Relaxed crystal structures

CuGaAl2O5 (Pmmm), relaxed in r2SCAN:
{"group": "Pmmm", "cell": {"a": 2.937, "b": 2.959, "c": 11.347}, "sites": [["Cu", "1a", 0, 0, 0], ["Ga", "1h", 0.5, 0.5, 0.5], ["Al", "2s", 0.5, 0, 0.2466], ["O", "1c", 0, 0, 0.5], ["O", "2q", 0, 0, 0.1618], ["O", "2t", 0.5, 0.5, 0.3307]]}

CuGaAl2O5 (C2/m), relaxed in r2SCAN:
{"group": "C2/m", "cell": {"a": 21.226, "b": 2.918, "c": 5.843, "beta": 90.12}, "sites": [["Cu", "4i", 0.2018, 0.5, 0.9413], ["Ga", "4i", 0.051, 0, 0.7416], ["Al", "4i", 0.0868, 0.5, 0.2326], ["Al", "4i", 0.1939, 0, 0.4371], ["O", "4i", 0.0006, 0.5, 0.2712], ["O", "4i", 0.0852, 0, 0.0304], ["O", "4i", 0.1007, 0, 0.4754], ["O", "4i", 0.1748, 0.5, 0.2424], ["O", "4i", 0.2164, 0.5, 0.6313]]}

CuGaAl2O5 (P3m1), relaxed in r2SCAN:
{"group": "P3m1", "cell": {"a": 2.993, "c": 11.472}, "sites": [["Cu", "1a", 0, 0, 0], ["O", "1a", 0, 0, 0.1616], ["Al", "1b", "1/3", "2/3", 0.2418], ["O", "1c", "2/3", "1/3", 0.3246], ["Al", "1c", "2/3", "1/3", 0.4938], ["O", "1b", "1/3", "2/3", 0.4942], ["O", "1c", "2/3", "1/3", 0.6634], ["Ga", "1b", "1/3", "2/3", 0.7519], ["O", "1a", 0, 0, 0.8388]]}

CuGaAl2O5 (P21/m), relaxed in r2SCAN:
{"group": "P2_1/m", "cell": {"a": 42.27, "b": 2.914, "c": 5.804, "beta": 90.93}, "sites": [["Cu", "2e", 0.3089, 0.75, 0.0908], ["Cu", "2e", 0.3605, 0.25, 0.2076], ["Cu", "2e", 0.416, 0.75, 0.3237], ["Cu", "2e", 0.472, 0.25, 0.4412], ["Ga", "2e", 0.0427, 0.75, 0.6251], ["Ga", "2e", 0.0945, 0.75, 0.1309], ["Ga", "2e", 0.1803, 0.25, 0.3818], ["Ga", "2e", 0.2316, 0.25, 0.8788], ["Al", "2e", 0.0248, 0.25, 0.1362], ["Al", "2e", 0.1124, 0.25, 0.6196], ["Al", "2e", 0.1621, 0.75, 0.8915], ["Al", "2e", 0.2499, 0.75, 0.3703], ["Al", "2e", 0.3037, 0.25, 0.5818], ["Al", "2e", 0.3599, 0.75, 0.7049], ["Al", "2e", 0.416, 0.25, 0.8234], ["Al", "2e", 0.472, 0.75, 0.9412], ["O", "2e", 0.0207, 0.75, 0.9033], ["O", "2e", 0.0231, 0.75, 0.3405], ["O", "2e", 0.0685, 0.25, 0.1198], ["O", "2e", 0.0687, 0.25, 0.6363], ["O", "2e", 0.1141, 0.75, 0.4155], ["O", "2e", 0.1166, 0.75, 0.8534], ["O", "2e", 0.1578, 0.25, 0.6586], ["O", "2e", 0.1608, 0.25, 0.0966], ["O", "2e", 0.2057, 0.75, 0.8696], ["O", "2e", 0.2063, 0.75, 0.3991], ["O", "2e", 0.2494, 0.25, 0.1682], ["O", "2e", 0.2566, 0.25, 0.6154], ["O", "2e", 0.294, 0.75, 0.3875], ["O", "2e", 0.3156, 0.75, 0.7801], ["O", "2e", 0.3476, 0.25, 0.5118], ["O", "2e", 0.3727, 0.25, 0.9023], ["O", "2e", 0.4033, 0.75, 0.6274], ["O", "2e", 0.4287, 0.75, 0.02], ["O", "2e", 0.4593, 0.25, 0.7448], ["O", "2e", 0.4847, 0.25, 0.1376]]}

CuGaAl4O8 (F-43m), relaxed in r2SCAN:
{"group": "F-43m", "cell": {"a": 8.068}, "sites": [["Cu", "4a", 0, 0, 0], ["Ga", "4c", 0.25, 0.25, 0.25], ["Al", "16e", 0.6292, 0.6292, 0.6292], ["O", "16e", 0.3864, 0.3864, 0.3864], ["O", "16e", 0.8591, 0.8591, 0.8591]]}

CuGaAl2O5 (Pmn21), relaxed in r2SCAN:
{"group": "Pmn2_1", "cell": {"a": 2.989, "b": 11.46, "c": 5.194}, "sites": [["Cu", "2a", 0, 0, 0], ["O", "2a", 0, 0.1617, 0.01], ["O", "2a", 0, 0.8388, 0.9901], ["Al", "2a", 0, 0.2447, 0.3341], ["Ga", "2a", 0, 0.7549, 0.3327], ["O", "2a", 0, 0.3301, 0.6564], ["O", "2a", 0, 0.6692, 0.6774], ["Al", "2a", 0, 0.5013, 0.6675], ["O", "2a", 0, 0.5035, 0.3346]]}

CuGaAl2O5 (Pnma), relaxed in r2SCAN:
{"group": "Pnma", "cell": {"a": 5.844, "b": 2.917, "c": 21.231}, "sites": [["Cu", "4c", 0.4417, 0.75, 0.0478], ["Ga", "4c", 0.2399, 0.25, 0.1989], ["Al", "4c", 0.7256, 0.75, 0.1625], ["Al", "4c", 0.937, 0.25, 0.056], ["O", "4c", 0.7462, 0.75, 0.2492], ["O", "4c", 0.5237, 0.25, 0.1617], ["O", "4c", 0.9707, 0.25, 0.1508], ["O", "4c", 0.7436, 0.75, 0.0748], ["O", "4c", 0.1311, 0.75, 0.0339]]}

GaAlO3 (P63/mmc), relaxed in r2SCAN:
{"group": "P6_3/mmc", "cell": {"a": 3.066, "c": 11.674}, "sites": [["Ga", "2a", 0, 0, 0], ["Al", "2c", "1/3", "2/3", 0.25], ["O", "2b", 0, 0, 0.25], ["O", "4f", "1/3", "2/3", 0.0848]]}

CuGaAl2O5 (P21/m), relaxed in r2SCAN:
{"group": "P2_1/m", "cell": {"a": 5.817, "b": 2.916, "c": 21.168, "beta": 90.59}, "sites": [["Cu", "2e", 0.0568, 0.25, 0.0548], ["Cu", "2e", 0.8272, 0.25, 0.8423], ["Ga", "2e", 0.3814, 0.25, 0.3117], ["Ga", "2e", 0.8763, 0.25, 0.4142], ["Al", "2e", 0.1091, 0.25, 0.7246], ["Al", "2e", 0.4407, 0.25, 0.944], ["Al", "2e", 0.6345, 0.25, 0.5497], ["Al", "2e", 0.6813, 0.25, 0.1681], ["O", "2e", 0.0927, 0.25, 0.2763], ["O", "2e", 0.1247, 0.25, 0.8127], ["O", "2e", 0.14, 0.25, 0.6377], ["O", "2e", 0.1606, 0.25, 0.4529], ["O", "2e", 0.3627, 0.25, 0.0309], ["O", "2e", 0.5165, 0.25, 0.8555], ["O", "2e", 0.599, 0.25, 0.4591], ["O", "2e", 0.6101, 0.25, 0.6366], ["O", "2e", 0.6461, 0.25, 0.2619], ["O", "2e", 0.7521, 0.25, 0.0803]]}
